Relaxed surfaces of Sb2Te (P-3m1)

Miller indices refer to the conventional cell with roughly a = 4.3 Å, c = 18.3 Å. A slab's termination, or an adsorbate's site, needn't be the most stable one. Unless it was free, the lattice is the bulk crystal's, which may come from another functional.

A (01-12) slab (18 Sb and 9 Te atoms), relaxed in r2SCAN+D4 with the first 11 atoms held:
27
Lattice="4.3089 0 0 0 19.4171 0 0 0 24.375" pbc="T T F"
Sb 0 9.096 10.345
Sb 2.154 11.756 10.585
Sb 0 13.634 11.15
Te 2.154 16.525 11.294
Sb 0 18.565 11.792
Te 2.154 1.434 12.187
Sb 0 3.721 12.583
Te 2.154 5.76 13.081
Sb 0 8.651 13.225
Sb 2.154 10.53 13.79
Sb 0 13.19 14.03
Sb 0 9.875 7.511
Sb 2.154 11.782 7.704
Te 0 14.858 8.239
Sb 2.154 16.873 8.383
Te 0 19.225 8.915
Sb 2.154 2.169 9.209
Te 0 4.163 9.531
Sb 2.154 7.206 9.983
Sb 2.154 15.08 14.392
Te 0 18.123 14.844
Sb 2.154 0.7 15.166
Te 0 3.06 15.46
Sb 2.154 5.413 15.992
Te 0 7.428 16.136
Sb 2.154 10.504 16.671
Sb 0 12.411 16.864

A (01-14) slab (24 Sb and 12 Te atoms), relaxed in r2SCAN+D4 with the first 14 atoms held:
36
Lattice="4.3089 0 0 0 23.3265 0 0 0 25.0338" pbc="T T F"
Te 2.154 2.388 10.432
Sb 0 0.086 10.729
Te 2.154 21.318 10.856
Sb 2.154 16.551 11.587
Sb 0 18.513 11.572
Sb 0 13.939 12.144
Sb 2.154 11.977 12.159
Te 0 9.173 12.875
Sb 2.154 7.077 13.001
Te 0 4.776 13.299
Sb 2.154 2.474 13.597
Te 0 0.379 13.723
Sb 2.154 20.901 14.44
Sb 0 18.939 14.455
Te 0 4.231 7.198
Sb 2.154 2.122 7.418
Te 0 23.237 7.807
Sb 2.154 20.673 8.057
Te 0 18.718 8.213
Sb 2.154 15.826 8.756
Sb 0 13.972 8.97
Sb 2.154 11.248 9.399
Te 2.154 6.798 9.747
Sb 0 9.374 9.796
Sb 0 4.81 9.983
Sb 2.154 16.279 14.83
Sb 0 14.396 15.066
Te 2.154 11.687 15.669
Te 2.154 7.292 15.907
Sb 0 9.791 15.871
Sb 0 5.042 16.252
Te 2.154 2.968 16.533
Sb 0 0.207 16.741
Sb 2.154 21.637 17.178
Sb 0 18.761 17.474
Sb 2.154 16.899 17.698

A (01-16) slab (30 Sb and 15 Te atoms), relaxed in r2SCAN+D4 with the first 16 atoms held:
45
Lattice="4.3089 0 0 0 28.6815 0 0 0 25.7156" pbc="T T F"
Sb 2.154 8.022 11.052
Sb 2.154 17.486 11.172
Sb 0 15.567 11.579
Te 0 5.826 11.804
Sb 0 24.767 12.03
Sb 2.154 22.847 12.437
Sb 2.154 3.631 12.556
Te 2.154 12.963 12.842
Te 0 1.603 13.099
Sb 0 10.935 13.385
Sb 0 20.399 13.504
Sb 2.154 18.48 13.911
Te 2.154 8.739 14.137
Sb 2.154 27.68 14.362
Sb 0 25.761 14.769
Sb 0 6.544 14.889
Te 0 28.547 7.315
Sb 0 18.896 7.614
Sb 2.154 17.091 8.18
Sb 2.154 26.365 8.187
Te 2.154 7.021 8.264
Sb 0 5.108 8.775
Te 0 24.419 8.917
Sb 0 14.251 9.068
Te 2.154 2.883 9.686
Sb 2.154 21.839 9.73
Sb 2.154 12.483 9.9
Sb 0 0.665 9.951
Te 0 9.887 10.294
Sb 0 19.998 10.295
Te 2.154 27.373 10.853
Te 0 15.882 14.971
Te 2.154 4.661 15.657
Sb 2.154 23.219 15.739
Sb 2.154 13.965 15.948
Sb 0 2.068 15.983
Te 0 11.795 16.236
Sb 0 21.376 16.242
Sb 2.154 0.308 16.874
Sb 2.154 9.506 17.119
Te 2.154 18.708 17.407
Sb 0 16.793 17.619
Te 0 7.605 17.673
Sb 0 26.172 17.73
Sb 2.154 24.39 18.387

A (0 1 -1 12) slab (48 Sb and 24 Te atoms), relaxed in r2SCAN+D4 with the first 37 atoms held:
72
Lattice="4.3089 0 0 0 48.2344 0 0 0 28.9572" pbc="T T F"
Te 2.154 41.507 11.342
Te 0 23.782 12.11
Sb 0 2.328 12.151
Sb 0 13.008 12.247
Sb 0 29.03 12.389
Te 0 34.377 12.419
Sb 0 39.724 12.449
Sb 0 7.511 12.592
Sb 0 18.191 12.687
Te 0 44.972 12.729
Sb 2.154 5.792 13.538
Te 2.154 27.246 13.496
Sb 2.154 16.473 13.633
Sb 2.154 32.494 13.776
Te 2.154 37.841 13.806
Sb 2.154 43.189 13.836
Sb 2.154 10.975 13.978
Te 2.154 0.202 14.115
Sb 2.154 21.656 14.074
Sb 0 9.257 14.925
Te 0 30.711 14.883
Sb 0 19.937 15.02
Sb 0 35.958 15.163
Te 0 41.306 15.193
Sb 0 46.653 15.223
Sb 0 14.44 15.365
Te 0 3.666 15.502
Sb 0 25.12 15.461
Sb 2.154 12.721 16.311
Te 2.154 34.175 16.27
Sb 2.154 23.402 16.407
Sb 2.154 39.423 16.549
Sb 2.154 1.883 16.61
Te 2.154 44.77 16.579
Sb 2.154 17.904 16.752
Sb 2.154 28.585 16.848
Te 2.154 7.13 16.889
Sb 0 4.465 7.291
Te 0 31.17 7.269
Sb 2.154 2.848 8.296
Sb 2.154 7.946 8.539
Te 2.154 34.707 8.497
Sb 2.154 29.376 8.556
Sb 0 6.294 9.532
Sb 0 32.931 9.519
Te 0 27.507 9.703
Sb 0 11.335 9.894
Sb 0 0.427 10.043
Te 0 38.059 9.96
Sb 2.154 9.653 10.875
Te 2.154 30.959 10.952
Sb 2.154 3.973 11.099
Sb 2.154 36.289 11.056
Sb 2.154 25.475 11.169
Sb 2.154 47.121 11.198
Sb 2.154 14.734 11.307
Te 0 37.634 17.649
Sb 0 16.178 17.688
Sb 0 26.925 17.684
Sb 0 5.414 17.819
Sb 0 42.871 17.942
Te 0 0.03 18.024
Sb 0 21.231 18.067
Te 2.154 41.095 19.034
Sb 2.154 19.587 19.082
Te 2.154 3.391 19.27
Sb 2.154 24.659 19.313
Sb 2.154 46.284 19.458
Sb 0 23.064 20.31
Sb 0 1.599 20.527
Te 0 44.495 20.471
Te 2.154 48.003 21.732

A (21-31) slab (48 Sb and 24 Te atoms), relaxed in r2SCAN+D4 with the first 28 atoms held:
72
Lattice="11.4004 0 0 4.0716 17.9809 0 0 0 26.57" pbc="T T F"
Te 10.586 17.538 11.176
Te 13.029 13.863 11.358
Sb 4.072 9.707 11.503
Sb 6.515 5.802 11.667
Sb 8.957 1.474 11.798
Sb 4.072 15.511 11.96
Sb 6.515 11.183 12.091
Sb 8.957 7.278 12.255
Te 11.4 3.123 12.4
Te 6.515 17.428 12.582
Te 8.957 13.752 12.764
Sb 11.4 9.597 12.909
Sb 2.443 5.692 13.073
Sb 4.886 1.363 13.204
Sb 11.4 15.401 13.366
Sb 13.843 11.072 13.497
Sb 4.886 7.167 13.661
Te 7.329 3.012 13.806
Te 13.843 17.317 13.988
Te 4.886 13.641 14.17
Sb 7.329 9.486 14.315
Sb 9.772 5.581 14.479
Sb 0.814 1.252 14.61
Sb 7.329 15.29 14.772
Sb 9.772 10.962 14.903
Sb 12.215 7.056 15.067
Te 3.257 2.901 15.212
Te 9.772 17.206 15.394
Te 13.694 14.209 7.102
Sb 7.335 5.796 7.794
Sb 4.595 15.729 7.858
Te 7.371 17.723 8.387
Sb 9.286 7.78 8.485
Te 9.688 14.07 8.472
Sb 12.311 9.852 8.869
Sb 3.169 5.664 9.02
Sb 12.088 15.442 9.044
Sb 5.731 1.974 9.071
Sb 5.501 7.261 9.409
Te 8.125 3.508 9.46
Sb 3.019 11.543 9.536
Te 14.66 17.572 9.559
Sb 8.003 10.128 9.743
Te 5.694 13.995 9.863
Sb 1.689 1.232 10.22
Sb 10.56 5.967 10.288
Sb 8.172 15.681 10.301
Sb 10.52 11.204 10.619
Te 3.985 3.358 10.83
Sb 13.027 7.417 10.757
Te 12.301 13.406 15.74
Sb 3.259 9.347 15.813
Sb 5.767 5.559 15.952
Sb 8.115 1.083 16.269
Sb 5.727 10.797 16.282
Sb 14.597 15.532 16.35
Te 10.593 2.769 16.707
Sb 8.283 6.636 16.827
Sb 1.867 5.22 17.034
Te 5.698 17.173 17.011
Te 8.162 13.256 17.11
Sb 10.785 9.503 17.161
Sb 4.198 1.322 17.526
Sb 10.555 14.79 17.499
Sb 13.118 11.1 17.55
Sb 3.975 6.911 17.701
Te 6.598 2.694 18.098
Sb 7 8.984 18.085
Te 12.987 17.021 18.183
Sb 0.291 1.035 18.712
Sb 8.951 10.968 18.776
Te 2.592 2.555 19.468

A (0 1 -1 11) slab (42 Sb and 21 Te atoms), relaxed in r2SCAN+D4 with the first 31 atoms held:
63
Lattice="4.3089 0 0 -2.1545 44.7915 0 0 0 27.9393" pbc="T T F"
Te 2.154 14 11.62
Sb 2.154 30.278 11.642
Sb 2.154 24.773 11.817
Te 2.154 41.051 11.839
Sb 2.154 35.445 12.243
Sb 0 1.496 12.281
Te 0 6.84 12.476
Sb 0 12.183 12.672
Sb 0 23.026 12.709
Te 0 17.42 13.114
Sb 0 33.698 13.136
Sb 0 28.192 13.31
Te 0 44.471 13.332
Sb 0 38.865 13.737
Sb 2.154 4.916 13.774
Te 2.154 10.259 13.97
Sb 2.154 15.603 14.165
Sb 2.154 26.445 14.203
Te 2.154 20.84 14.607
Sb 2.154 37.118 14.629
Te 0 3.099 14.826
Sb 2.154 31.612 14.804
Sb 2.154 42.285 15.23
Sb 0 8.335 15.267
Te 0 13.679 15.463
Sb 0 19.023 15.659
Sb 0 29.865 15.696
Te 0 24.259 16.1
Sb 0 40.538 16.123
Te 2.154 6.519 16.319
Sb 0 35.032 16.297
Te 0 3.778 7.236
Sb 0 25.169 7.963
Sb 2.154 1.948 8.448
Te 2.154 7.286 8.573
Sb 2.154 23.543 8.91
Sb 2.154 28.643 9.272
Sb 0 5.476 9.544
Te 0 0.059 9.586
Te 0 10.597 10.133
Sb 0 26.969 10.242
Sb 0 21.203 10.525
Sb 0 32.03 10.759
Te 2.154 3.469 10.901
Sb 0 42.703 10.877
Sb 2.154 8.786 11.175
Sb 2.154 19.667 11.65
Sb 2.154 0.852 16.289
Sb 2.154 11.732 16.764
Te 2.154 17.049 17.038
Sb 2.154 22.607 17.063
Sb 2.154 33.28 17.18
Sb 2.154 44.108 17.415
Sb 2.154 38.341 17.697
Te 0 9.921 17.807
Sb 0 15.043 18.395
Te 0 20.459 18.353
Sb 0 36.667 18.668
Sb 0 41.768 19.029
Te 2.154 13.233 19.366
Sb 2.154 18.57 19.491
Sb 2.154 40.141 19.976
Te 0 16.741 20.704

A (0 1 -1 10) slab (42 Sb and 21 Te atoms), relaxed in r2SCAN+D4 with the first 32 atoms held:
63
Lattice="4.3089 0 0 0 41.3986 0 0 0 28.6204" pbc="T T F"
Te 0 37.576 11.566
Sb 2.154 19.531 11.786
Sb 0 31.959 11.768
Te 2.154 13.914 11.987
Sb 0 1.394 12.196
Te 0 6.727 12.585
Sb 2.154 24.673 12.572
Sb 2.154 30.181 12.597
Sb 0 12.061 12.973
Te 2.154 40.939 13.182
Sb 0 22.894 13.401
Sb 2.154 35.323 13.384
Te 0 17.278 13.603
Sb 2.154 4.758 13.812
Te 2.154 10.091 14.2
Sb 0 28.036 14.188
Sb 0 33.544 14.212
Sb 2.154 15.424 14.589
Te 0 2.904 14.798
Sb 2.154 26.258 15.017
Sb 0 38.686 14.999
Te 2.154 20.641 15.219
Sb 0 8.122 15.428
Te 0 13.455 15.816
Sb 2.154 31.4 15.804
Sb 2.154 36.908 15.828
Sb 0 18.788 16.205
Te 2.154 6.268 16.413
Sb 2.154 0.651 16.615
Sb 0 29.622 16.633
Te 0 24.005 16.835
Sb 2.154 11.485 17.044
Te 0 3.852 7.228
Sb 2.154 1.943 8.307
Te 2.154 7.266 8.723
Sb 0 25.272 8.707
Te 0 0.071 9.44
Sb 0 5.411 9.616
Sb 2.154 23.614 9.597
Sb 2.154 28.655 10.163
Te 0 10.561 10.376
Sb 2.154 39.35 10.753
Te 2.154 3.34 10.91
Sb 0 21.242 11.064
Sb 0 26.948 11.067
Sb 2.154 8.714 11.352
Sb 0 34.665 17.391
Te 2.154 16.772 17.508
Sb 0 40.339 17.554
Sb 2.154 22.253 17.658
Sb 0 4.021 17.792
Te 0 9.638 18.019
Sb 2.154 32.922 18.256
Sb 2.154 2.408 18.844
Sb 0 14.713 18.809
Te 0 20.132 18.985
Sb 2.154 37.922 18.959
Te 2.154 12.876 19.708
Sb 0 36.207 19.838
Sb 2.154 18.192 20.006
Sb 0 41.276 20.425
Te 0 16.318 21.172
Sb 2.154 39.595 21.318

A (01-17) slab (60 Sb and 30 Te atoms), relaxed in r2SCAN+D4:
90
Lattice="8.6179 0 0 -2.1545 31.6806 0 0 0 24.8372" pbc="T T F"
Te 6.455 31.65 7.303
Te 2.158 7.014 7.761
Te 6.445 6.981 7.8
Sb -0.018 14.563 8.114
Sb 4.327 14.557 8.118
Sb 2.156 22.229 8.133
Sb 6.463 22.222 8.123
Sb 0.003 29.258 8.205
Sb 4.302 29.266 8.207
Sb 4.331 5.191 8.363
Te 6.459 27.393 8.452
Sb 0.002 20.422 8.602
Sb 4.307 20.422 8.607
Sb -0.082 4.92 8.655
Te 2.148 27.309 8.744
Sb 2.152 12.801 8.951
Sb 6.466 12.815 9.031
Te 2.159 2.86 9.533
Te 6.428 2.888 9.537
Te -0.026 10.101 9.491
Te 4.332 10.14 9.479
Sb 2.155 17.83 9.727
Sb 6.465 17.835 9.715
Sb 4.29 0.325 9.869
Sb -0.001 0.755 9.9
Sb 2.163 8.369 10.263
Sb 0.017 25.221 10.349
Sb 4.294 25.219 10.345
Sb 6.447 8.324 10.475
Sb -0.005 16.066 10.516
Sb 4.317 16.069 10.517
Sb 6.463 23.383 10.83
Te -0.006 30.339 10.826
Te 4.295 30.34 10.826
Sb 2.156 23.381 10.85
Te -0.015 6.015 11.294
Te 4.311 6.02 11.306
Te 2.163 13.455 11.716
Sb -0.014 20.881 11.653
Sb 4.331 20.884 11.656
Te 6.461 13.558 11.858
Sb 2.188 3.862 12.246
Sb 6.414 3.925 12.271
Sb 6.466 19.031 12.32
Sb 2.159 19.067 12.301
Sb 2.152 28.034 12.517
Sb 6.459 27.998 12.537
Sb -0.034 11.523 12.592
Sb 4.359 11.459 12.567
Te 4.312 1.827 12.979
Te -0.008 1.929 13.121
Sb 0.014 26.184 13.184
Sb 4.287 26.181 13.182
Te 2.17 9.369 13.543
Te 6.461 9.364 13.532
Te 0.006 16.726 14.012
Te 4.323 16.725 14.011
Sb 2.155 23.682 14.007
Sb 6.462 23.684 13.987
Sb 0.005 30.998 14.321
Sb 4.301 30.996 14.32
Sb 4.325 7.06 14.362
Sb -0.017 21.844 14.488
Sb 4.323 21.846 14.492
Sb -0.008 7.016 14.574
Sb 2.155 14.629 14.937
Sb 6.482 15.06 14.968
Sb 2.153 29.23 15.123
Sb 6.463 29.235 15.11
Te 2.181 5.283 15.346
Te -0.005 12.524 15.304
Te 4.344 12.497 15.3
Te 6.441 5.244 15.359
Sb 4.307 2.57 15.806
Sb 0.002 2.583 15.886
Te 6.47 19.756 16.093
Sb 2.237 10.464 16.182
Sb -0.002 26.643 16.236
Sb 4.311 26.643 16.23
Te 2.159 19.672 16.385
Sb 6.441 10.194 16.474
Sb -0.003 17.807 16.632
Sb 4.316 17.798 16.63
Sb 2.172 0.822 16.723
Sb 6.445 0.827 16.719
Sb 2.155 24.843 16.714
Sb 6.462 24.836 16.704
Te 4.327 8.404 17.037
Te -0.003 8.37 17.076
Te 2.163 15.415 17.534

A (01-17) slab (60 Sb and 30 Te atoms), relaxed in r2SCAN+D4:
90
Lattice="8.6179 0 0 -2.1545 31.6806 0 0 0 24.8372" pbc="T T F"
Te 6.454 31.676 7.282
Te 2.16 6.983 7.765
Te 6.442 6.953 7.806
Sb -0.023 14.581 8.136
Sb 4.331 14.576 8.14
Sb 2.155 22.294 8.121
Sb 6.463 22.283 8.12
Sb 0 29.257 8.124
Sb 4.305 29.264 8.123
Te 6.459 27.395 8.334
Sb 4.33 5.151 8.405
Sb 0.005 20.469 8.565
Sb 4.305 20.468 8.563
Te 2.146 27.303 8.636
Sb -0.078 4.906 8.677
Sb 2.151 12.819 8.96
Sb 6.465 12.828 9.042
Te 2.157 2.841 9.542
Te 6.431 2.871 9.546
Te -0.025 10.091 9.489
Te 4.326 10.127 9.479
Sb 2.155 17.835 9.72
Sb 6.464 17.843 9.7
Sb 4.287 0.325 9.879
Sb -0.001 0.708 9.9
Sb 2.159 8.354 10.257
Sb 0.012 25.27 10.378
Sb 4.296 25.269 10.378
Sb 6.447 8.317 10.459
Sb -0.009 16.088 10.538
Sb 4.318 16.089 10.54
Sb 2.154 23.423 10.839
Sb 6.462 23.42 10.829
Te -0.005 30.297 10.772
Te 4.292 30.298 10.769
Te -0.015 6.001 11.309
Te 4.309 6.012 11.317
Sb -0.014 20.893 11.607
Sb 4.328 20.894 11.607
Te 2.162 13.464 11.723
Te 6.46 13.58 11.875
Sb 2.19 3.847 12.248
Sb 6.412 3.907 12.273
Sb 2.157 19.092 12.281
Sb 6.465 19.059 12.29
Sb 2.153 28.006 12.547
Sb -0.035 11.537 12.589
Sb 4.361 11.477 12.564
Sb 6.461 27.972 12.556
Te 4.312 1.804 12.962
Te -0.008 1.92 13.115
Sb 0.014 26.172 13.23
Sb 4.29 26.171 13.23
Te 2.17 9.383 13.528
Te 6.463 9.372 13.52
Sb 2.156 23.645 14.009
Sb 6.464 23.642 13.998
Te 0.005 16.767 14.065
Te 4.326 16.767 14.069
Sb 0.009 30.977 14.299
Sb 4.3 30.976 14.297
Sb 4.325 7.067 14.378
Sb -0.012 21.795 14.459
Sb 4.322 21.796 14.459
Sb -0.004 7.031 14.58
Sb 2.156 14.676 14.937
Sb 6.485 15.06 14.958
Sb 2.154 29.221 15.137
Sb 6.463 29.229 15.117
Te 2.18 5.293 15.348
Te -0.003 12.543 15.296
Te 4.342 12.514 15.291
Te 6.447 5.257 15.358
Sb 4.307 2.556 15.795
Sb 0.003 2.565 15.877
Sb 2.232 10.478 16.16
Te 6.472 19.762 16.201
Sb -0.005 26.596 16.272
Sb 4.313 26.597 16.274
Sb 6.442 10.233 16.432
Te 2.159 19.67 16.503
Sb 2.177 0.803 16.702
Sb 6.442 0.809 16.698
Sb 0 17.807 16.713
Sb 4.313 17.801 16.714
Sb 2.155 24.782 16.718
Sb 6.463 24.771 16.716
Te 4.33 8.432 17.031
Te -0.005 8.401 17.072
Te 2.164 15.389 17.556

A (21-33) slab (48 Sb and 24 Te atoms), relaxed in r2SCAN+D4 with the first 32 atoms held:
72
Lattice="11.4004 0 0 0.8143 18.4181 0 0 0 27.3964" pbc="T T F"
Te 1.629 12.813 11.258
Sb 6.515 10.053 11.573
Te 10.586 16.474 11.639
Sb 2.443 4.476 11.705
Te 7.329 1.716 12.02
Sb 11.4 8.361 12.139
Sb 4.072 14.351 12.104
Sb 4.886 5.845 12.512
Sb 1.629 18.273 12.547
Te 8.957 12.489 12.631
Sb 2.443 9.729 12.945
Te 6.515 16.15 13.012
Sb 9.772 4.152 13.078
Te 3.257 1.392 13.393
Sb 7.329 8.037 13.512
Sb 11.4 14.027 13.477
Sb 0.814 5.521 13.884
Sb 8.957 17.949 13.919
Te 4.886 12.165 14.004
Sb 9.772 9.405 14.318
Te 2.443 15.826 14.385
Sb 5.7 3.828 14.451
Te 10.586 1.068 14.766
Sb 7.329 13.703 14.85
Sb 3.257 7.713 14.885
Sb 8.143 5.197 15.257
Sb 4.886 17.625 15.292
Te 0.814 11.841 15.376
Sb 5.7 9.081 15.691
Sb 1.629 3.504 15.824
Te 9.772 15.502 15.757
Te 6.515 0.744 16.138
Te 2.286 13.804 7.111
Sb 4.575 15.189 8.092
Sb 0.832 8.65 8.442
Te 9.685 13.468 8.427
Te 7.365 17.071 8.917
Sb 10.551 4.738 9.029
Sb 2.914 10.473 8.973
Sb 0.687 14.712 9.219
Sb 1.724 5.991 9.339
Sb 8.034 8.63 9.564
Te 5.657 13.152 9.794
Sb 9.01 0.691 9.967
Sb 10.4 10.118 10.122
Te 3.264 16.762 10.063
Te 11.348 2.304 10.441
Sb 6.488 4.491 10.498
Sb 8.163 14.767 10.475
Sb 4.078 8.676 10.82
Sb 8.856 6.038 11.02
Sb 5.772 18.291 10.976
Sb 10.687 7.52 16.377
Sb 3.186 13.685 16.42
Sb 4.065 4.881 16.576
Sb 1.655 9.067 16.899
Sb 0.794 17.208 16.921
Te 8.195 11.254 16.956
Sb 9.143 3.439 17.274
Te 5.693 15.213 17.333
Sb 10.533 12.866 17.43
Te 2.486 0.406 17.602
Sb 11.509 4.928 17.832
Sb 6.419 7.566 18.058
Sb 8.27 17.264 18.178
Sb 5.229 3.085 18.423
Sb 8.993 8.82 18.367
Te 1.592 14.905 18.48
Te 9.858 0.09 18.97
Sb 7.311 4.907 18.954
Sb 4.382 16.786 19.304
Te 6.671 18.172 20.286
